Relaxed crystal structures

NaCu2Sb2 (P4/nmm), relaxed in r2SCAN+rVV10:
{"group": "P4/nmm", "origin": 2, "cell": {"a": 4.402, "c": 10.878}, "sites": [["Na", "2c", 0.25, 0.25, 0.2316], ["Cu", "2a", 0.75, 0.25, 0], ["Cu", "2c", 0.25, 0.25, 0.6371], ["Sb", "2b", 0.75, 0.25, 0.5], ["Sb", "2c", 0.25, 0.25, 0.8683]]}

Mn2CuSb2 (P-6m2), relaxed in r2SCAN+rVV10:
{"group": "P-6m2", "cell": {"a": 4.359, "c": 5.801}, "sites": [["Cu", "1e", "2/3", "1/3", 0], ["Mn", "2g", 0, 0, 0.2594], ["Sb", "1c", "1/3", "2/3", 0], ["Sb", "1f", "2/3", "1/3", 0.5]]}

Pd2HgSb2 (P63/mmc), relaxed in r2SCAN+rVV10:
{"group": "P6_3/mmc", "cell": {"a": 4.445, "c": 12.59}, "sites": [["Hg", "2b", 0, 0, 0.25], ["Pd", "4f", "1/3", "2/3", 0.1378], ["Sb", "4f", "1/3", "2/3", 0.9201]]}

Pd2HgSb2 (P3m1), no spin, relaxed in r2SCAN+rVV10:
{"group": "P3m1", "cell": {"a": 4.159, "c": 14.315}, "sites": [["Pd", "1a", 0, 0, 0], ["Sb", "1b", "1/3", "2/3", 0.0935], ["Pd", "1a", 0, 0, 0.191], ["Sb", "1c", "2/3", "1/3", 0.2863], ["Pd", "1a", 0, 0, 0.384], ["Sb", "1b", "1/3", "2/3", 0.4815], ["Pd", "1a", 0, 0, 0.5792], ["Sb", "1c", "2/3", "1/3", 0.6623], ["Hg", "1a", 0, 0, 0.7932], ["Hg", "1c", "2/3", "1/3", 0.9094]]}

Pd2HgSb2 (P3m1), no spin, relaxed in r2SCAN+rVV10:
{"group": "P3m1", "cell": {"a": 4.084, "c": 30.037}, "sites": [["Pd", "1a", 0, 0, 0], ["Sb", "1b", "1/3", "2/3", 0.0451], ["Pd", "1a", 0, 0, 0.0925], ["Sb", "1c", "2/3", "1/3", 0.1388], ["Pd", "1a", 0, 0, 0.186], ["Sb", "1b", "1/3", "2/3", 0.2328], ["Pd", "1a", 0, 0, 0.2797], ["Sb", "1c", "2/3", "1/3", 0.3262], ["Pd", "1a", 0, 0, 0.3733], ["Sb", "1b", "1/3", "2/3", 0.4205], ["Pd", "1a", 0, 0, 0.4669], ["Sb", "1c", "2/3", "1/3", 0.514], ["Pd", "1a", 0, 0, 0.5606], ["Sb", "1b", "1/3", "2/3", 0.6092], ["Pd", "1a", 0, 0, 0.6546], ["Sb", "1c", "2/3", "1/3", 0.6983], ["Hg", "1a", 0, 0, 0.7686], ["Hg", "1c", "2/3", "1/3", 0.8315], ["Hg", "1a", 0, 0, 0.8924], ["Hg", "1c", "2/3", "1/3", 0.9526]]}

Pd2HgSb2 (Pmmn), no spin, relaxed in r2SCAN+rVV10:
{"group": "Pmmn", "origin": 2, "cell": {"a": 4.033, "b": 5.668, "c": 18.781}, "sites": [["Pd", "4e", 0.25, -0.0006, 0.0946], ["Pd", "4e", 0.25, -0.0023, 0.7202], ["Sb", "2b", 0.25, 0.75, 0.8426], ["Sb", "2a", 0.25, 0.25, 0.9696], ["Sb", "2a", 0.25, 0.25, 0.346], ["Sb", "2b", 0.25, 0.75, 0.2213], ["Hg", "2a", 0.25, 0.25, 0.5924], ["Hg", "2b", 0.25, 0.75, 0.5219]]}

Pd2HgSb2 (Pmmn), relaxed in r2SCAN+rVV10:
{"group": "Pmmn", "origin": 2, "cell": {"a": 4.033, "b": 5.668, "c": 18.781}, "sites": [["Pd", "4e", 0.25, -0.0006, 0.0946], ["Pd", "4e", 0.25, -0.0023, 0.7202], ["Sb", "2b", 0.25, 0.75, 0.8426], ["Sb", "2a", 0.25, 0.25, 0.9696], ["Sb", "2a", 0.25, 0.25, 0.346], ["Sb", "2b", 0.25, 0.75, 0.2213], ["Hg", "2a", 0.25, 0.25, 0.5924], ["Hg", "2b", 0.25, 0.75, 0.5219]]}

Pd2HgSb2 (P21/m), no spin, relaxed in r2SCAN+rVV10:
{"group": "P2_1/m", "cell": {"a": 4.051, "b": 5.655, "c": 18.881, "beta": 87.94}, "sites": [["Pd", "4f", 0.2308, -0.0005, 0.0938], ["Pd", "4f", 0.3083, -0.0016, 0.7214], ["Sb", "2e", 0.7209, 0.25, 0.156], ["Sb", "2e", 0.2585, 0.25, 0.9694], ["Sb", "2e", 0.1786, 0.25, 0.3415], ["Sb", "2e", 0.8007, 0.25, 0.7797], ["Hg", "2e", 0.3833, 0.25, 0.5941], ["Hg", "2e", 0.8519, 0.25, 0.4802]]}

Pd2HgSb2 (P21/m), relaxed in r2SCAN+rVV10:
{"group": "P2_1/m", "cell": {"a": 4.051, "b": 5.655, "c": 18.88, "beta": 87.94}, "sites": [["Pd", "4f", 0.2308, -0.0005, 0.0938], ["Pd", "4f", 0.3083, -0.0016, 0.7214], ["Sb", "2e", 0.7209, 0.25, 0.156], ["Sb", "2e", 0.2585, 0.25, 0.9694], ["Sb", "2e", 0.1786, 0.25, 0.3415], ["Sb", "2e", 0.8008, 0.25, 0.7797], ["Hg", "2e", 0.3834, 0.25, 0.5941], ["Hg", "2e", 0.8518, 0.25, 0.4802]]}
